Relaxed structures from a DFT study of Mn on Mo's site at the ⟨100⟩ edge dislocation in Mo (Im-3m)

They can include metastable forms and reference structures, such as a clean host or a free molecule. Learned potentials proposed many of the starting structures, and made any amorphous part.

The defect in the dipole's cell (MnMo587, net moment 1.9 μB), relaxed in PBEsol with the first 380 atoms held:
588
Lattice="33.1361 0 0 0.0801 30.9729 2.2131 0 0 8.8525" pbc="T T T"
Mo 2.434 0.115 2.214
Mo 15.677 0.063 2.215
Mo 5.752 0.269 2.214
Mo 12.323 0.321 2.215
Mo 9.05 0.395 2.215
Mo 17.471 2.063 2.214
Mo 3.99 2.324 2.214
Mo 14.122 2.3 2.215
Mo 7.349 2.524 2.214
Mo 10.694 2.629 2.215
Mo 15.973 4.303 2.215
Mo 5.458 4.538 2.214
Mo 12.685 4.525 2.216
Mo 8.857 4.796 2.215
Mo 11.289 6.626 2.218
Mo 14.548 6.554 2.215
Mo 6.757 6.777 2.215
Mo 13.34 8.846 2.216
Mo 7.712 9.121 2.216
Mo 10.466 9.086 2.216
Mo 14.979 11.032 2.215
Mo 12.019 11.245 2.215
Mo 6.087 11.284 2.215
Mo 9.059 11.44 2.216
Mo 16.539 13.212 2.215
Mo 13.554 13.409 2.215
Mo 4.524 13.46 2.214
Mo 7.526 13.598 2.215
Mo 10.556 13.59 2.215
Mo 18.055 15.391 2.215
Mo 2.993 15.645 2.214
Mo 15.066 15.583 2.214
Mo 6.005 15.781 2.215
Mo 9.036 15.83 2.215
Mo 12.066 15.757 2.214
Mo 19.566 17.566 2.213
Mo 1.456 17.835 2.215
Mo 16.581 17.763 2.214
Mo 13.58 17.935 2.214
Mo 4.477 17.969 2.215
Mo 10.555 18.044 2.214
Mo 7.514 18.054 2.215
Mo 24.062 19.534 2.213
Mo 21.101 19.73 2.213
Mo 27.034 19.691 2.214
Mo 18.141 19.942 2.214
Mo 30.007 19.87 2.215
Mo 33.016 20.023 2.215
Mo 15.141 20.119 2.214
Mo 2.918 20.157 2.215
Mo 12.102 20.246 2.214
Mo 5.977 20.26 2.215
Mo 9.043 20.297 2.214
Mo 22.655 21.888 2.212
Mo 25.409 21.853 2.213
Mo 28.334 22.049 2.214
Mo 19.781 22.128 2.212
Mo 31.36 22.201 2.214
Mo 1.3 22.333 2.214
Mo 16.776 22.287 2.213
Mo 4.4 22.446 2.214
Mo 13.705 22.431 2.213
Mo 7.506 22.517 2.214
Mo 10.61 22.515 2.213
Mo 26.363 24.197 2.214
Mo 21.832 24.349 2.211
Mo 18.573 24.421 2.213
Mo 29.548 24.352 2.214
Mo 32.73 24.48 2.214
Mo 2.761 24.602 2.214
Mo 15.397 24.58 2.213
Mo 5.925 24.702 2.214
Mo 9.081 24.747 2.214
Mo 12.236 24.702 2.214
Mo 24.264 26.178 2.214
Mo 20.435 26.449 2.213
Mo 27.663 26.436 2.214
Mo 30.955 26.588 2.214
Mo 1.064 26.721 2.214
Mo 17.148 26.671 2.214
Mo 4.29 26.847 2.214
Mo 13.915 26.841 2.214
Mo 7.504 26.938 2.214
Mo 10.705 26.945 2.214
Mo 22.427 28.345 2.214
Mo 25.771 28.451 2.214
Mo 29.13 28.65 2.214
Mo 18.998 28.674 2.214
Mo 32.45 28.802 2.214
Mo 2.599 28.945 2.214
Mo 15.65 28.911 2.214
Mo 5.874 29.08 2.214
Mo 12.366 29.101 2.214
Mo 9.124 29.161 2.214
Mo 20.797 30.653 2.214
Mo 17.444 30.911 2.214
Mo 4.091 0.192 4.427
Mo 13.983 0.196 4.428
Mo 7.407 0.346 4.428
Mo 10.68 0.395 4.428
Mo 15.801 2.174 4.428
Mo 5.661 2.414 4.427
Mo 12.339 2.514 4.428
Mo 9 2.595 4.428
Mo 14.342 4.405 4.428
Mo 7.144 4.661 4.428
Mo 10.455 4.899 4.429
Mo 16.128 6.475 4.428
Mo 12.932 6.615 4.43
Mo 5.148 6.69 4.428
Mo 8.415 6.878 4.427
Mo 14.824 8.769 4.429
Mo 11.86 8.926 4.429
Mo 6.259 9.002 4.428
Mo 9.098 9.301 4.43
Mo 16.474 10.94 4.428
Mo 13.495 11.123 4.428
Mo 4.602 11.191 4.428
Mo 7.555 11.398 4.428
Mo 10.557 11.389 4.429
Mo 15.046 13.31 4.428
Mo 6.022 13.54 4.428
Mo 12.062 13.508 4.428
Mo 9.043 13.622 4.428
Mo 16.56 15.487 4.427
Mo 4.498 15.715 4.428
Mo 13.567 15.676 4.427
Mo 7.518 15.821 4.428
Mo 10.553 15.811 4.428
Mo 21.059 17.467 4.427
Mo 18.075 17.664 4.427
Mo 33.089 17.759 4.428
Mo 2.965 17.906 4.428
Mo 15.084 17.856 4.427
Mo 5.994 18.022 4.428
Mo 12.071 18.002 4.427
Mo 9.035 18.062 4.428
Mo 22.563 19.585 4.426
Mo 25.565 19.577 4.427
Mo 28.519 19.783 4.427
Mo 19.626 19.851 4.427
Mo 31.508 19.949 4.428
Mo 16.647 20.034 4.427
Mo 1.396 20.094 4.428
Mo 4.446 20.214 4.428
Mo 13.624 20.189 4.427
Mo 7.51 20.289 4.427
Mo 10.575 20.283 4.427
Mo 24.022 21.673 4.425
Mo 21.261 22.048 4.425
Mo 26.861 21.973 4.427
Mo 29.839 22.131 4.427
Mo 18.297 22.206 4.426
Mo 32.895 22.269 4.428
Mo 2.85 22.392 4.428
Mo 15.249 22.365 4.427
Mo 5.954 22.488 4.427
Mo 9.06 22.527 4.427
Mo 12.161 22.481 4.427
Mo 24.705 24.096 4.428
Mo 27.972 24.284 4.427
Mo 20.189 24.36 4.425
Mo 31.15 24.417 4.427
Mo 1.182 24.542 4.427
Mo 16.993 24.499 4.427
Mo 13.82 24.648 4.426
Mo 4.346 24.657 4.427
Mo 7.506 24.734 4.427
Mo 10.661 24.736 4.427
Mo 22.665 26.076 4.426
Mo 25.977 26.314 4.427
Mo 29.329 26.518 4.427
Mo 18.779 26.569 4.427
Mo 32.583 26.655 4.427
Mo 2.68 26.786 4.427
Mo 15.537 26.76 4.427
Mo 5.898 26.898 4.427
Mo 12.31 26.905 4.427
Mo 9.107 26.956 4.427
Mo 24.12 28.38 4.427
Mo 20.781 28.46 4.426
Mo 27.459 28.56 4.428
Mo 30.798 28.727 4.428
Mo 17.319 28.801 4.427
Mo 0.96 28.874 4.427
Mo 4.24 29.016 4.427
Mo 14.005 29.014 4.428
Mo 7.503 29.132 4.427
Mo 10.745 29.151 4.428
Mo 19.138 30.778 4.427
Mo 2.434 0.115 6.641
Mo 15.677 0.063 6.641
Mo 5.753 0.269 6.64
Mo 12.323 0.321 6.641
Mo 9.05 0.395 6.641
Mo 17.471 2.063 6.641
Mo 3.99 2.324 6.64
Mo 14.122 2.3 6.641
Mo 7.349 2.524 6.641
Mo 10.694 2.629 6.641
Mo 15.973 4.303 6.641
Mo 5.458 4.538 6.64
Mo 12.685 4.525 6.642
Mo 8.857 4.797 6.641
Mo 11.289 6.626 6.643
Mo 14.548 6.554 6.642
Mo 6.757 6.777 6.641
Mo 13.34 8.846 6.643
Mo 7.712 9.121 6.642
Mo 10.466 9.086 6.643
Mo 14.979 11.032 6.641
Mo 12.019 11.245 6.641
Mo 6.087 11.284 6.641
Mo 9.059 11.44 6.642
Mo 16.539 13.212 6.641
Mo 13.554 13.409 6.641
Mo 4.524 13.46 6.64
Mo 7.526 13.598 6.641
Mo 10.556 13.59 6.641
Mo 18.055 15.391 6.641
Mo 2.993 15.645 6.641
Mo 15.066 15.583 6.64
Mo 6.005 15.781 6.641
Mo 9.036 15.83 6.641
Mo 12.066 15.757 6.641
Mo 19.566 17.566 6.64
Mo 1.456 17.835 6.641
Mo 16.581 17.763 6.64
Mo 13.58 17.935 6.64
Mo 4.477 17.969 6.641
Mo 10.555 18.044 6.64
Mo 7.514 18.054 6.641
Mo 24.062 19.534 6.639
Mo 21.101 19.73 6.64
Mo 27.034 19.691 6.64
Mo 18.141 19.942 6.64
Mo 30.007 19.87 6.641
Mo 33.016 20.023 6.641
Mo 15.141 20.119 6.64
Mo 2.918 20.157 6.641
Mo 12.102 20.246 6.64
Mo 5.977 20.26 6.641
Mo 9.043 20.297 6.64
Mo 22.655 21.888 6.638
Mo 25.409 21.853 6.639
Mo 28.334 22.049 6.641
Mo 19.781 22.128 6.638
Mo 31.36 22.201 6.641
Mo 1.3 22.333 6.641
Mo 16.776 22.287 6.639
Mo 4.4 22.446 6.641
Mo 13.705 22.431 6.64
Mo 7.506 22.517 6.64
Mo 10.61 22.515 6.64
Mo 26.363 24.197 6.64
Mo 21.832 24.348 6.638
Mo 18.573 24.421 6.639
Mo 29.548 24.352 6.64
Mo 32.73 24.48 6.64
Mo 2.761 24.602 6.641
Mo 15.397 24.58 6.64
Mo 5.925 24.702 6.64
Mo 9.081 24.747 6.64
Mo 12.236 24.702 6.64
Mo 24.264 26.178 6.64
Mo 20.435 26.449 6.639
Mo 27.662 26.436 6.641
Mo 30.955 26.588 6.64
Mo 1.064 26.721 6.64
Mo 17.148 26.671 6.64
Mo 4.29 26.847 6.64
Mo 13.915 26.841 6.64
Mo 7.504 26.938 6.64
Mo 10.705 26.945 6.64
Mo 22.427 28.345 6.64
Mo 25.771 28.451 6.64
Mo 29.13 28.65 6.641
Mo 18.998 28.674 6.64
Mo 32.45 28.802 6.641
Mo 2.599 28.945 6.64
Mo 15.65 28.911 6.64
Mo 5.874 29.08 6.64
Mo 12.366 29.101 6.641
Mo 9.124 29.161 6.64
Mo 20.797 30.653 6.64
Mo 17.444 30.911 6.64
Mo 4.091 0.192 8.854
Mo 13.983 0.196 8.854
Mo 7.407 0.346 8.854
Mo 10.68 0.395 8.855
Mo 15.801 2.174 8.855
Mo 5.661 2.414 8.854
Mo 12.339 2.514 8.855
Mo 9 2.595 8.855
Mo 14.341 4.405 8.855
Mo 7.144 4.661 8.855
Mo 10.456 4.897 8.856
Mo 16.128 6.475 8.855
Mo 12.932 6.615 8.857
Mo 5.148 6.69 8.855
Mo 8.415 6.878 8.854
Mo 14.824 8.769 8.856
Mo 11.86 8.926 8.856
Mo 6.259 9.002 8.855
Mo 9.098 9.301 8.856
Mo 16.474 10.94 8.855
Mo 13.495 11.123 8.855
Mo 4.602 11.192 8.854
Mo 7.555 11.398 8.854
Mo 10.557 11.389 8.855
Mo 15.046 13.31 8.855
Mo 6.022 13.54 8.855
Mo 12.062 13.508 8.855
Mo 9.043 13.622 8.855
Mo 16.56 15.487 8.854
Mo 4.498 15.715 8.855
Mo 13.567 15.676 8.854
Mo 7.518 15.821 8.855
Mo 10.553 15.811 8.854
Mo 21.059 17.467 8.853
Mo 18.075 17.664 8.854
Mo 33.089 17.759 8.855
Mo 2.965 17.906 8.854
Mo 15.084 17.856 8.854
Mo 5.994 18.022 8.855
Mo 12.071 18.002 8.854
Mo 9.035 18.062 8.854
Mo 22.563 19.585 8.853
Mo 25.565 19.577 8.854
Mo 28.519 19.783 8.854
Mo 19.626 19.851 8.853
Mo 31.508 19.949 8.854
Mo 16.647 20.034 8.854
Mo 1.396 20.094 8.855
Mo 4.446 20.214 8.854
Mo 13.624 20.189 8.854
Mo 7.51 20.289 8.854
Mo 10.575 20.283 8.854
Mo 24.022 21.673 8.852
Mo 21.261 22.048 8.852
Mo 26.862 21.973 8.853
Mo 29.839 22.131 8.854
Mo 18.297 22.206 8.853
Mo 32.895 22.269 8.854
Mo 2.85 22.392 8.854
Mo 15.249 22.365 8.853
Mo 5.954 22.488 8.854
Mo 9.06 22.527 8.854
Mo 12.161 22.481 8.854
Mo 24.705 24.096 8.854
Mo 27.972 24.284 8.854
Mo 20.189 24.36 8.852
Mo 31.15 24.417 8.854
Mo 1.182 24.542 8.854
Mo 16.992 24.499 8.854
Mo 13.82 24.648 8.853
Mo 4.346 24.657 8.854
Mo 7.506 24.734 8.854
Mo 10.661 24.736 8.853
Mo 22.666 26.076 8.853
Mo 25.977 26.314 8.854
Mo 29.329 26.518 8.854
Mo 18.779 26.569 8.853
Mo 32.583 26.655 8.854
Mo 2.68 26.786 8.854
Mo 15.537 26.76 8.854
Mo 5.898 26.898 8.854
Mo 12.31 26.905 8.854
Mo 9.107 26.956 8.854
Mo 24.121 28.38 8.854
Mo 20.781 28.46 8.853
Mo 27.459 28.56 8.855
Mo 30.798 28.727 8.854
Mo 17.319 28.801 8.854
Mo 0.96 28.874 8.854
Mo 4.24 29.016 8.854
Mo 14.005 29.014 8.854
Mo 7.503 29.132 8.854
Mo 10.745 29.151 8.854
Mo 19.138 30.778 8.854
Mo 23.998 1.817 2.215
Mo 20.756 1.874 2.214
Mo 27.247 1.9 2.214
Mo 30.52 2.032 2.215
Mo 0.669 2.173 2.214
Mo 22.419 4.032 2.215
Mo 25.619 4.042 2.216
Mo 19.208 4.134 2.215
Mo 28.828 4.134 2.215
Mo 32.052 4.256 2.215
Mo 2.164 4.387 2.214
Mo 24.046 6.232 2.217
Mo 20.888 6.274 2.215
Mo 27.196 6.298 2.237
Mo 17.726 6.395 2.215
Mo 30.352 6.377 2.217
Mo 0.387 6.495 2.215
Mo 3.571 6.623 2.215
Mo 19.419 8.543 2.216
Mo 22.518 8.459 2.217
Mo 25.623 8.458 2.221
Mo 28.712 8.528 2.221
Mo 31.813 8.642 2.216
Mo 16.346 8.687 2.216
Mo 1.757 8.773 2.215
Mo 4.786 8.926 2.215
Mo 21.022 10.727 2.216
Mo 24.085 10.673 2.217
Mo 27.144 10.692 2.233
Mo 30.196 10.813 2.216
Mo 17.981 10.855 2.215
Mo 0.101 10.95 2.215
Mo 3.112 11.104 2.214
Mo 22.569 12.927 2.215
Mo 25.609 12.915 2.215
Mo 19.542 13.038 2.215
Mo 28.642 12.999 2.215
Mo 31.661 13.136 2.214
Mo 1.53 13.294 2.214
Mo 24.085 15.141 2.214
Mo 21.056 15.217 2.214
Mo 27.115 15.189 2.213
Mo 30.126 15.327 2.215
Mo 33.127 15.486 2.215
Mo 22.565 17.383 2.213
Mo 25.594 17.374 2.214
Mo 28.596 17.513 2.215
Mo 31.589 17.679 2.215
Mo 24.072 30.582 2.214
Mo 27.368 30.708 2.215
Mo 30.686 30.86 2.214
Mo 0.777 0.039 4.427
Mo 22.376 1.825 4.428
Mo 25.619 1.847 4.428
Mo 19.116 1.961 4.427
Mo 28.88 1.963 4.428
Mo 32.159 2.102 4.428
Mo 2.321 2.247 4.427
Mo 24.014 4.019 4.428
Mo 20.814 4.07 4.428
Mo 27.222 4.085 4.428
Mo 17.585 4.215 4.428
Mo 30.438 4.191 4.428
Mo 0.535 4.321 4.428
Mo 3.79 4.457 4.427
Mo 22.466 6.241 4.428
Mo 19.304 6.327 4.428
Mo 25.623 6.251 4.428
Mo 28.766 6.327 4.427
Mo 31.931 6.435 4.428
Mo 1.967 6.558 4.427
Mo 24.098 8.449 4.428
Mo 20.973 8.493 4.428
Mn 27.166 8.485 4.428
Mo 17.876 8.609 4.428
Mo 30.233 8.582 4.427
Mo 0.212 8.705 4.427
Mo 3.277 8.844 4.428
Mo 22.553 10.69 4.428
Mo 25.62 10.673 4.427
Mo 28.667 10.749 4.427
Mo 19.499 10.784 4.428
Mo 31.718 10.879 4.427
Mo 1.61 11.024 4.427
Mo 24.087 12.91 4.427
Mo 27.127 12.945 4.427
Mo 21.052 12.971 4.428
Mo 18.037 13.117 4.428
Mo 30.155 13.068 4.427
Mo 33.166 13.214 4.427
Mo 3.027 13.377 4.427
Mo 25.604 15.149 4.427
Mo 22.569 15.162 4.427
Mo 19.554 15.298 4.428
Mo 28.622 15.255 4.427
Mo 31.627 15.406 4.428
Mo 1.492 15.566 4.427
Mo 24.078 17.351 4.427
Mo 27.098 17.432 4.427
Mo 30.092 17.595 4.428
Mo 22.441 30.58 4.427
Mo 25.714 30.63 4.428
Mo 29.029 30.784 4.428
Mo 32.342 30.937 4.427
Mo 23.998 1.817 6.641
Mo 20.756 1.873 6.64
Mo 27.247 1.9 6.641
Mo 30.52 2.032 6.641
Mo 0.669 2.173 6.641
Mo 22.419 4.032 6.641
Mo 25.619 4.042 6.64
Mo 19.208 4.134 6.641
Mo 28.828 4.134 6.64
Mo 32.052 4.256 6.64
Mo 2.164 4.387 6.64
Mo 24.046 6.232 6.639
Mo 20.888 6.274 6.641
Mo 27.196 6.298 6.619
Mo 17.726 6.395 6.642
Mo 30.352 6.377 6.638
Mo 0.386 6.495 6.64
Mo 3.571 6.623 6.641
Mo 19.419 8.543 6.641
Mo 22.518 8.459 6.64
Mo 25.623 8.458 6.635
Mo 28.712 8.527 6.634
Mo 31.813 8.642 6.639
Mo 16.346 8.687 6.641
Mo 1.757 8.773 6.64
Mo 4.786 8.926 6.64
Mo 21.022 10.727 6.64
Mo 24.084 10.673 6.638
Mo 27.144 10.692 6.621
Mo 30.196 10.813 6.638
Mo 17.981 10.855 6.641
Mo 0.1 10.95 6.639
Mo 3.112 11.104 6.64
Mo 22.569 12.927 6.64
Mo 25.609 12.914 6.639
Mo 19.542 13.038 6.641
Mo 28.642 12.999 6.639
Mo 31.661 13.136 6.64
Mo 1.53 13.294 6.64
Mo 24.085 15.141 6.64
Mo 21.056 15.216 6.64
Mo 27.115 15.189 6.64
Mo 30.126 15.327 6.64
Mo 33.128 15.486 6.641
Mo 22.565 17.383 6.64
Mo 25.594 17.374 6.64
Mo 28.596 17.513 6.641
Mo 31.589 17.679 6.641
Mo 24.071 30.581 6.641
Mo 27.368 30.708 6.641
Mo 30.686 30.86 6.641
Mo 0.777 0.038 8.854
Mo 22.376 1.825 8.854
Mo 25.618 1.847 8.854
Mo 19.116 1.961 8.854
Mo 28.879 1.963 8.854
Mo 32.159 2.102 8.854
Mo 2.321 2.247 8.853
Mo 24.016 4.022 8.854
Mo 20.814 4.071 8.854
Mo 27.222 4.093 8.854
Mo 17.584 4.215 8.854
Mo 30.437 4.192 8.854
Mo 0.535 4.321 8.854
Mo 3.79 4.457 8.854
Mo 22.465 6.241 8.855
Mo 25.618 6.247 8.854
Mo 19.304 6.327 8.855
Mo 28.771 6.322 8.854
Mo 31.932 6.435 8.854
Mo 1.967 6.558 8.853
Mo 24.062 8.447 8.854
Mo 20.963 8.493 8.854
Mo 27.167 8.486 8.854
Mo 17.874 8.609 8.855
Mo 30.269 8.583 8.854
Mo 0.222 8.705 8.854
Mo 3.279 8.844 8.854
Mo 22.551 10.689 8.854
Mo 25.614 10.681 8.854
Mo 19.499 10.785 8.855
Mo 28.672 10.755 8.854
Mo 31.72 10.877 8.854
Mo 1.61 11.025 8.854
Mo 24.088 12.909 8.853
Mo 27.127 12.939 8.853
Mo 21.052 12.97 8.854
Mo 18.037 13.118 8.854
Mo 30.154 13.065 8.853
Mo 33.165 13.214 8.853
Mo 3.027 13.378 8.853
Mo 25.604 15.149 8.853
Mo 22.568 15.162 8.854
Mo 19.554 15.298 8.854
Mo 28.622 15.255 8.853
Mo 31.627 15.406 8.854
Mo 1.492 15.566 8.854
Mo 24.078 17.35 8.853
Mo 27.098 17.432 8.853
Mo 30.092 17.595 8.854
Mo 22.441 30.58 8.854
Mo 25.714 30.63 8.853
Mo 29.028 30.784 8.854
Mo 32.342 30.937 8.854

The defect in the perfect supercell (MnMo251, net moment 2 μB), relaxed in PBEsol with the first 46 atoms held:
252
Lattice="21.9088 0 0 10.9544 19.9182 0 0 0 8.8525" pbc="T T T"
Mo 10.954 2.213 0
Mo 10.954 6.639 0
Mo 6.26 8.853 0
Mo 9.39 8.853 0
Mo 12.519 8.853 0
Mo 17.214 11.066 0
Mo 20.344 11.066 0
Mo 23.474 11.066 0
Mo 21.909 13.279 0
Mo 21.909 17.705 0
Mo 10.954 0 2.213
Mo 10.954 4.426 2.213
Mo 9.39 6.639 2.213
Mo 12.519 6.639 2.213
Mo 7.825 8.853 2.213
Mo 10.954 8.853 2.213
Mo 14.084 8.853 2.213
Mo 18.779 11.066 2.213
Mo 21.909 11.066 2.213
Mo 25.039 11.066 2.213
Mo 20.344 13.279 2.213
Mo 23.474 13.279 2.213
Mo 21.909 15.492 2.213
Mo 10.954 2.213 4.426
Mo 10.954 6.639 4.426
Mo 6.26 8.853 4.426
Mo 9.39 8.853 4.426
Mo 12.519 8.853 4.426
Mo 17.214 11.066 4.426
Mo 20.344 11.066 4.426
Mo 23.474 11.066 4.426
Mo 21.909 13.279 4.426
Mo 21.909 17.705 4.426
Mo 10.954 0 6.639
Mo 10.954 4.426 6.639
Mo 9.39 6.639 6.639
Mo 12.519 6.639 6.639
Mo 7.825 8.853 6.639
Mo 10.954 8.853 6.639
Mo 14.084 8.853 6.639
Mo 18.779 11.066 6.639
Mo 21.909 11.066 6.639
Mo 25.039 11.066 6.639
Mo 20.344 13.279 6.639
Mo 23.474 13.279 6.639
Mo 21.909 15.492 6.639
Mn 0 0 0
Mo 3.096 0.001 -0.001
Mo 6.248 0 0
Mo 9.387 0 0
Mo 12.521 0 0
Mo 15.66 0 0
Mo 18.812 0 0.001
Mo 1.559 2.205 0
Mo 4.69 2.211 0
Mo 7.822 2.212 0
Mo 14.086 2.212 0
Mo 17.22 2.211 0
Mo 20.35 2.203 0
Mo 3.129 4.425 0
Mo 6.257 4.425 0
Mo 9.389 4.426 0
Mo 12.52 4.426 0
Mo 15.651 4.425 0
Mo 18.78 4.425 0
Mo 21.909 4.418 0
Mo 4.694 6.638 0
Mo 7.824 6.639 0
Mo 14.084 6.639 0
Mo 17.215 6.638 0
Mo 20.345 6.635 0
Mo 23.472 6.635 0
Mo 15.649 8.852 0
Mo 18.779 8.852 0
Mo 21.909 8.851 0
Mo 25.039 8.852 0
Mo 7.825 11.067 0
Mo 10.954 11.068 0
Mo 14.084 11.067 0
Mo 26.604 11.067 0
Mo 9.391 13.284 0
Mo 12.518 13.284 0
Mo 15.648 13.281 0
Mo 18.779 13.28 0
Mo 25.039 13.28 0
Mo 28.17 13.281 0
Mo 10.954 15.501 0
Mo 14.083 15.494 0
Mo 17.212 15.493 0
Mo 20.343 15.493 0
Mo 23.474 15.493 0
Mo 26.606 15.494 0
Mo 29.734 15.494 0
Mo 12.513 17.715 0
Mo 15.643 17.708 0
Mo 18.777 17.706 0
Mo 25.041 17.706 0
Mo 28.173 17.708 0
Mo 31.304 17.714 0
Mo 1.557 0 2.207
Mo 4.689 0 2.212
Mo 7.822 0 2.212
Mo 14.086 0 2.213
Mo 17.219 0 2.212
Mo 20.35 0 2.209
Mo 3.124 2.209 2.211
Mo 6.256 2.212 2.212
Mo 9.388 2.213 2.213
Mo 12.52 2.213 2.213
Mo 15.652 2.212 2.213
Mo 18.785 2.209 2.211
Mo 21.909 2.188 2.191
Mo 4.692 4.423 2.213
Mo 7.823 4.426 2.213
Mo 14.086 4.426 2.213
Mo 17.217 4.423 2.213
Mo 20.346 4.42 2.212
Mo 23.472 4.421 2.212
Mo 6.259 6.639 2.213
Mo 15.65 6.639 2.213
Mo 18.78 6.637 2.213
Mo 21.909 6.635 2.213
Mo 25.038 6.636 2.213
Mo 17.215 8.852 2.213
Mo 20.344 8.851 2.213
Mo 23.474 8.851 2.213
Mo 26.603 8.853 2.213
Mo 6.26 11.066 2.213
Mo 9.39 11.068 2.213
Mo 12.519 11.068 2.213
Mo 15.649 11.067 2.213
Mo 7.826 13.283 2.213
Mo 10.955 13.284 2.214
Mo 14.083 13.282 2.213
Mo 17.213 13.279 2.213
Mo 26.604 13.28 2.213
Mo 9.391 15.498 2.213
Mo 12.517 15.499 2.213
Mo 15.646 15.496 2.213
Mo 18.778 15.493 2.213
Mo 25.04 15.493 2.213
Mo 28.171 15.495 2.213
Mo 10.954 17.73 2.192
Mo 14.078 17.71 2.211
Mo 17.211 17.707 2.212
Mo 20.343 17.706 2.213
Mo 23.475 17.706 2.213
Mo 26.606 17.707 2.212
Mo 29.739 17.709 2.211
Mo 0 0 4.427
Mo 3.129 0 4.426
Mo 6.256 0 4.426
Mo 9.388 0 4.426
Mo 12.52 0 4.426
Mo 15.652 0 4.426
Mo 18.779 0 4.427
Mo 1.562 2.209 4.426
Mo 4.69 2.211 4.426
Mo 7.822 2.213 4.426
Mo 14.086 2.212 4.426
Mo 17.219 2.211 4.426
Mo 20.347 2.208 4.426
Mo 3.127 4.423 4.426
Mo 6.257 4.425 4.426
Mo 9.389 4.426 4.426
Mo 12.52 4.426 4.426
Mo 15.651 4.425 4.426
Mo 18.781 4.423 4.426
Mo 21.909 4.412 4.426
Mo 4.694 6.638 4.426
Mo 7.824 6.639 4.426
Mo 14.085 6.639 4.426
Mo 17.215 6.637 4.426
Mo 20.345 6.636 4.426
Mo 23.473 6.636 4.426
Mo 15.649 8.852 4.426
Mo 18.78 8.851 4.426
Mo 21.909 8.851 4.426
Mo 25.038 8.851 4.426
Mo 7.825 11.068 4.426
Mo 10.955 11.068 4.426
Mo 14.084 11.068 4.426
Mo 26.604 11.067 4.426
Mo 9.391 13.283 4.426
Mo 12.518 13.283 4.426
Mo 15.648 13.281 4.426
Mo 18.778 13.28 4.426
Mo 25.039 13.28 4.426
Mo 28.17 13.281 4.426
Mo 10.954 15.507 4.427
Mo 14.082 15.496 4.426
Mo 17.212 15.494 4.426
Mo 20.343 15.492 4.426
Mo 23.474 15.492 4.426
Mo 26.606 15.494 4.426
Mo 29.736 15.496 4.426
Mo 12.516 17.71 4.427
Mo 15.643 17.708 4.426
Mo 18.777 17.706 4.426
Mo 25.041 17.706 4.426
Mo 28.173 17.708 4.426
Mo 31.301 17.71 4.426
Mo 1.559 0 6.644
Mo 4.689 0.001 6.64
Mo 7.822 0 6.639
Mo 14.086 0 6.64
Mo 17.22 0 6.641
Mo 20.351 0 6.646
Mo 3.124 2.209 6.641
Mo 6.257 2.212 6.64
Mo 9.388 2.213 6.639
Mo 12.52 2.213 6.639
Mo 15.652 2.212 6.64
Mo 18.785 2.209 6.642
Mo 4.692 4.423 6.64
Mo 7.823 4.426 6.64
Mo 14.085 4.425 6.639
Mo 17.217 4.423 6.64
Mo 20.346 4.42 6.64
Mo 23.472 4.421 6.639
Mo 6.259 6.639 6.639
Mo 15.65 6.639 6.639
Mo 18.78 6.636 6.64
Mo 21.909 6.635 6.638
Mo 25.038 6.636 6.64
Mo 17.215 8.852 6.639
Mo 20.344 8.851 6.639
Mo 23.474 8.851 6.639
Mo 26.604 8.853 6.639
Mo 6.26 11.067 6.639
Mo 9.39 11.068 6.64
Mo 12.519 11.068 6.64
Mo 15.649 11.067 6.639
Mo 7.826 13.282 6.64
Mo 10.955 13.284 6.639
Mo 14.083 13.282 6.64
Mo 17.213 13.28 6.639
Mo 26.604 13.28 6.639
Mo 9.391 15.498 6.64
Mo 12.517 15.499 6.64
Mo 15.646 15.495 6.64
Mo 18.777 15.493 6.64
Mo 25.04 15.493 6.639
Mo 28.171 15.495 6.639
Mo 14.078 17.71 6.641
Mo 17.211 17.706 6.64
Mo 20.343 17.705 6.639
Mo 23.475 17.706 6.639
Mo 26.606 17.707 6.64
Mo 29.739 17.709 6.642
Mo 21.909 2.188 6.661
Mo 10.954 17.73 6.662
